Relaxed surfaces of YCu6Pt4Au2 (Immm)

Miller indices refer to the conventional cell with roughly a = 5.0 Å, b = 8.6 Å, c = 8.8 Å. A slab's termination, or an adsorbate's site, needn't be the most stable one. Unless it was free, the lattice is the bulk crystal's, which may come from another functional.

A (110) slab (6 Au, 18 Cu, 12 Pt and 3 Y atoms), relaxed in r2SCAN with the first 13 atoms held:
39
Lattice="6.648 0 0 0.8149 6.5979 0 0 0 27.0247" pbc="T T F"
Pt 5.46 4.827 12.013
Pt 1.873 1.656 12.126
Cu 4.297 0.713 12.831
Cu 6.09 2.445 12.831
Cu 1.235 4.177 12.831
Cu 3.173 5.744 12.831
Pt 3.659 3.235 13.535
Pt 0.072 0.064 13.649
Au 2.703 0.571 15.012
Cu 5.124 1.592 15.012
Au 0.898 2.612 15.012
Cu 2.208 4.891 15.012
Y 5.532 4.891 15.012
Pt 7.449 6.585 8.042
Pt 3.712 3.282 8.347
Cu 4.244 0.805 8.413
Cu 6.11 2.453 8.398
Cu 1.319 4.114 8.413
Cu 3.183 5.763 8.398
Pt 5.608 4.958 8.911
Pt 1.818 1.607 8.95
Cu 7.041 3.246 10.582
Cu 4.084 6.59 10.582
Au 4.613 2.231 10.736
Au 2.78 4.305 10.736
Y 7.43 6.568 10.758
Pt 3.469 3.067 16.352
Pt 7.441 6.578 16.452
Cu 4.173 0.735 17.192
Cu 5.945 2.549 17.181
Cu 1.241 4.052 17.192
Cu 3.259 5.588 17.181
Pt 1.709 1.511 18.068
Pt 5.682 5.023 18.163
Y 3.669 3.244 19.153
Au 5.671 1.003 19.304
Au 1.69 5.506 19.304
Cu 7.017 3.224 19.393
Cu 4.06 6.569 19.393

A (001) slab (6 Au, 18 Cu, 12 Pt and 3 Y atoms), relaxed in r2SCAN with the first 13 atoms held:
39
Lattice="5.0671 0 0 0 8.5763 0 0 0 27.148" pbc="T T F"
Au 2.534 4.288 12.053
Cu 2.534 0 12.783
Cu 1.267 2.144 12.893
Cu 3.8 2.144 12.893
Cu 1.267 6.432 12.893
Cu 3.8 6.432 12.893
Cu 0 4.288 13.003
Au 0 0 13.733
Pt 2.534 1.385 15.095
Pt 0 2.679 15.095
Y 2.534 4.288 15.095
Pt 0 5.897 15.095
Pt 2.534 7.191 15.095
Au 0 0 7.743
Cu 1.243 2.127 8.504
Cu 3.824 2.127 8.504
Cu 0 4.288 8.537
Cu 1.243 6.45 8.504
Cu 3.824 6.45 8.504
Cu 2.534 0 8.646
Au 2.534 4.288 9.186
Y 0 0 10.677
Pt 2.534 1.64 10.69
Pt 0 2.893 10.733
Pt 0 5.684 10.733
Pt 2.534 6.936 10.69
Au 0 0 16.463
Cu 0 4.288 17.152
Cu 1.296 2.182 17.282
Cu 3.771 2.182 17.282
Cu 1.296 6.394 17.282
Cu 3.771 6.394 17.282
Cu 2.534 0 17.361
Au 2.534 4.288 18.828
Pt 2.534 1.536 19.43
Pt 0 2.879 19.353
Pt 0 5.698 19.353
Pt 2.534 7.041 19.43
Y 0 0 19.482

A (010) slab (6 Au, 18 Cu, 12 Pt and 3 Y atoms), relaxed in r2SCAN with the first 13 atoms held:
39
Lattice="5.0671 0 0 0 8.8067 0 0 0 26.7795" pbc="T T F"
Pt 2.534 4.403 11.938
Pt 2.534 0 12.162
Cu 1.267 2.202 12.697
Cu 3.8 2.202 12.697
Cu 1.267 6.605 12.697
Cu 3.8 6.605 12.697
Pt 0 4.403 13.233
Pt 0 0 13.456
Au 2.534 1.362 14.841
Cu 0 2.312 14.841
Y 2.534 4.403 14.841
Cu 0 6.495 14.841
Au 2.534 7.445 14.841
Pt 0 0 7.946
Pt 0 4.403 8.238
Cu 1.268 2.201 8.323
Cu 3.799 2.201 8.323
Cu 1.268 6.605 8.323
Cu 3.799 6.605 8.323
Pt 2.534 0 8.656
Pt 2.534 4.403 9.025
Cu 2.534 2.064 10.485
Cu 2.534 6.743 10.485
Y 0 0 10.615
Au 0 3.007 10.602
Au 0 5.799 10.602
Pt 0 0 16.213
Pt 0 4.403 16.398
Cu 1.281 2.213 16.988
Cu 3.786 2.213 16.988
Cu 1.281 6.593 16.988
Cu 3.786 6.593 16.988
Pt 2.534 0 17.639
Pt 2.534 4.403 17.914
Y 0 0 18.971
Cu 2.534 2.125 19.128
Au 0 2.994 19.119
Au 0 5.813 19.119
Cu 2.534 6.682 19.128

A (011) slab (8 Au, 24 Cu, 16 Pt and 4 Y atoms), relaxed in r2SCAN:
52
Lattice="5.0671 0 0 0 12.2927 0 0 0 27.5883" pbc="T T F"
Cu 1.191 12.237 7.862
Cu 3.876 12.237 7.862
Au 0 9.956 8.491
Au 2.534 3.708 8.585
Pt 0 2.131 8.681
Pt 2.534 8.252 8.815
Cu 0 4.702 9.193
Cu 2.534 10.777 9.256
Pt 0 7.283 9.509
Pt 2.534 1.085 9.652
Y 2.534 6.099 10.611
Cu 1.256 3.086 10.745
Cu 3.811 3.086 10.745
Y 0 12.268 10.688
Cu 1.246 9.238 10.753
Cu 3.821 9.238 10.753
Pt 0 5.048 11.846
Pt 2.534 11.197 11.881
Cu 2.534 1.515 12.224
Cu 0 7.634 12.152
Pt 2.534 4.128 12.791
Au 2.534 8.316 12.85
Pt 0 10.268 12.811
Au 0 2.168 12.857
Cu 1.263 0.078 13.813
Cu 3.804 0.078 13.813
Cu 1.263 6.231 13.775
Cu 3.804 6.231 13.775
Au 0 4.141 14.731
Au 2.534 10.286 14.738
Pt 2.534 2.181 14.798
Pt 0 8.334 14.777
Cu 2.534 4.794 15.365
Cu 0 10.968 15.437
Pt 0 1.261 15.742
Pt 2.534 7.405 15.707
Cu 1.256 3.223 16.844
Cu 3.811 3.223 16.844
Cu 1.246 9.363 16.835
Cu 3.821 9.363 16.835
Y 0 6.334 16.901
Y 2.534 0.211 16.978
Pt 2.534 5.224 17.937
Pt 0 11.319 18.079
Cu 2.534 7.825 18.332
Cu 0 1.607 18.395
Pt 2.534 10.35 18.773
Pt 0 4.179 18.907
Au 2.534 2.601 19.003
Au 0 8.646 19.097
Cu 1.191 6.365 19.727
Cu 3.876 6.365 19.727

A (101) slab (6 Au, 18 Cu, 12 Pt and 3 Y atoms), relaxed in r2SCAN with the first 15 atoms held:
39
Lattice="6.648 0 0 -1.1161 6.5537 0 0 0 28.8397" pbc="T T F"
Au 2.703 3.33 12.042
Cu -0.696 6.199 12.406
Cu 1.393 1.63 13.559
Y 4.717 1.63 13.559
Pt -0.058 3.848 13.559
Cu 4.159 4.907 13.559
Pt 1.728 5.965 13.559
Cu 2.366 3.614 14.712
Au -1.033 6.483 15.075
Pt 2.714 1.216 15.755
Cu 0.427 2.445 15.755
Pt 4.789 3.674 15.755
Cu 3.193 5.722 15.755
Au 0.771 4.96 16.434
Cu 5.137 1.276 16.798
Au 4.261 2.015 7.824
Cu 3.356 0.002 9.082
Cu 6.094 3.245 9.082
Y 6.558 0.076 9.249
Pt 1.879 2.178 9.263
Pt 3.701 4.335 9.263
Cu 4.331 1.956 10.42
Au 0.952 4.808 10.414
Cu 2.349 0.735 11.352
Pt 0.125 2.08 11.356
Cu 5.201 4.114 11.352
Pt 3.503 6.082 11.356
Y 2.838 3.216 17.933
Cu 3.337 0 17.95
Pt 0.87 1.064 17.986
Cu -0.555 3.264 17.95
Pt 4.629 5.517 17.986
Cu 0.331 5.332 19.107
Au 5.054 1.345 19.586
Pt 0.927 2.999 20.014
Pt 2.731 5.137 20.014
Cu 2.429 0.811 20.058
Cu 5.14 4.023 20.058
Cu 3.282 2.841 20.923

A (100) slab (10 Au, 30 Cu, 20 Pt and 5 Y atoms), relaxed in r2SCAN:
65
Lattice="8.5763 0 0 0 8.8067 0 0 0 27.9677" pbc="T T F"
Cu 6.522 2.129 7.825
Cu 6.522 6.678 7.825
Cu 4.284 2.237 8.838
Pt 5.708 4.403 8.837
Cu 4.284 6.569 8.838
Pt 5.7 0 8.918
Y 0.053 0 9.011
Au 0.025 3.048 8.968
Pt 2.92 4.403 9.031
Au 0.025 5.759 8.968
Pt 3.017 0 9.186
Cu 2.146 2.208 10.116
Cu 2.146 6.598 10.116
Cu 6.399 2.261 10.208
Cu 6.399 6.546 10.208
Pt 1.363 4.403 11.338
Pt 6.991 0 11.432
Pt 1.561 0 11.468
Au 4.27 1.372 11.479
Cu 8.564 2.096 11.47
Y 4.282 4.403 11.464
Pt 7.181 4.403 11.502
Cu 8.564 6.711 11.47
Au 4.27 7.435 11.479
Cu 2.116 2.214 12.704
Cu 6.412 2.185 12.723
Cu 2.116 6.593 12.704
Cu 6.412 6.622 12.723
Pt 2.862 0 13.984
Pt 5.623 0 13.984
Y 8.521 0 13.984
Cu 4.252 2.33 13.984
Au 8.555 3.046 13.984
Pt 2.608 4.403 13.984
Pt 5.864 4.403 13.984
Au 8.555 5.761 13.984
Cu 4.252 6.477 13.984
Cu 6.412 2.185 15.244
Cu 6.412 6.622 15.244
Cu 2.116 2.214 15.264
Cu 2.116 6.593 15.264
Pt 1.561 0 16.5
Pt 6.991 0 16.536
Au 4.27 1.372 16.488
Cu 8.564 2.096 16.498
Y 4.282 4.403 16.504
Pt 7.181 4.403 16.466
Cu 8.564 6.711 16.498
Au 4.27 7.435 16.488
Pt 1.363 4.403 16.63
Cu 6.399 2.261 17.759
Cu 6.399 6.546 17.759
Cu 2.146 2.208 17.851
Cu 2.146 6.598 17.851
Pt 3.017 0 18.782
Pt 2.92 4.403 18.937
Y 0.053 0 18.957
Pt 5.7 0 19.049
Au 0.025 3.048 19
Au 0.025 5.759 19
Cu 4.284 2.237 19.13
Pt 5.708 4.403 19.131
Cu 4.284 6.569 19.13
Cu 6.522 2.129 20.142
Cu 6.522 6.678 20.142
